Relaxed crystal structures

KMnCl2F (P4/mmm), relaxed in r2SCAN+U:
{"group": "P4/mmm", "cell": {"a": 5.159, "c": 4.074}, "sites": [["K", "1a", 0, 0, 0], ["Mn", "1d", 0.5, 0.5, 0.5], ["Cl", "2e", 0, 0.5, 0.5], ["F", "1c", 0.5, 0.5, 0]]}

KMnCl3 (R-3c), relaxed in r2SCAN+U:
{"group": "R-3c", "cell": {"a": 7.13, "c": 17.158}, "sites": [["K", "6a", 0, 0, 0.25], ["Mn", "6b", 0, 0, 0], ["Cl", "18e", 0.5581, 0, 0.25]]}

Sr2MnO2Cl2 (I4/mmm), relaxed in r2SCAN+U:
{"group": "I4/mmm", "cell": {"a": 4.158, "c": 15.121}, "sites": [["Sr", "4e", 0, 0, 0.3925], ["Mn", "2a", 0, 0, 0], ["O", "4c", 0, 0.5, 0], ["Cl", "4e", 0, 0, 0.1827]]}

Mn4NCl5 (I-4), relaxed in r2SCAN+U:
{"group": "I-4", "cell": {"a": 9.016, "c": 6.339}, "sites": [["N", "2a", 0, 0, 0], ["Mn", "8g", 0.169, 0.0643, 0.175], ["Cl", "2b", 0, 0, 0.5], ["Cl", "8g", 0.1592, 0.3248, 0.9276]]}

MnRuOCl4 (C2/c), relaxed in r2SCAN+U:
{"group": "C2/c", "cell": {"a": 8.957, "b": 9.609, "c": 7.357, "beta": 113.24}, "sites": [["Ru", "4a", 0, 0, 0], ["Mn", "4b", 0, 0.5, 0], ["O", "4e", 0, 0.9922, 0.25], ["Cl", "8f", 0.9542, 0.2445, -0.0011], ["Cl", "8f", 0.2902, 0.0329, 0.1417]]}

MnWCl5 (C2221), relaxed in r2SCAN+U:
{"group": "C222_1", "cell": {"a": 21.336, "b": 5.977, "c": 6.034}, "sites": [["W", "4a", -0.0002, 0, 0], ["Mn", "4a", 0.2468, 0, 0], ["Cl", "4b", 0, 0.3237, 0.25], ["Cl", "8c", 0.0792, 0.8364, 0.2492], ["Cl", "8c", 0.1963, 0.2714, 0.2386]]}

MnWICl4 (C2), relaxed in r2SCAN+U:
{"group": "C2", "cell": {"a": 24.337, "b": 6.039, "c": 6.096, "beta": 90.59}, "sites": [["W", "4c", -0.0001, 0, 0.7501], ["Mn", "4c", 0.2491, 0.0735, 0.7352], ["Cl", "2a", 0, 0.3202, 0], ["Cl", "2b", 0, 0.6799, 0.5], ["Cl", "4c", 0.0695, 0.842, 0.0026], ["Cl", "4c", 0.0695, 0.1574, 0.5031], ["Cl", "4c", 0.2008, 0.8196, 0.499], ["I", "4c", 0.1824, 0.3285, 0.9964]]}

MnWCl5 (P2), relaxed in r2SCAN+U:
{"group": "P2", "cell": {"a": 6.603, "b": 6.627, "c": 9.292, "beta": 111.13}, "sites": [["W", "2e", 0.9588, 0.015, 0.154], ["Mn", "2e", 0.6182, 0.9385, 0.3657], ["Cl", "1a", 0, 0.3047, 0], ["Cl", "1d", 0.5, 0.6832, 0.5], ["Cl", "2e", 0.2615, 0.8422, 0.097], ["Cl", "2e", 0.6725, 0.2048, 0.2038], ["Cl", "2e", 0.2321, 0.1536, 0.3885], ["Cl", "2e", 0.8824, 0.734, 0.2966]]}

Mn(OH)Cl (P63mc), relaxed in r2SCAN+U:
{"group": "P6_3mc", "cell": {"a": 3.49, "c": 10.508}, "sites": [["Mn", "2b", "1/3", "2/3", 0], ["O", "2b", "1/3", "2/3", 0.5776], ["H", "2b", "1/3", "2/3", 0.6698], ["Cl", "2a", 0, 0, 0.3423]]}
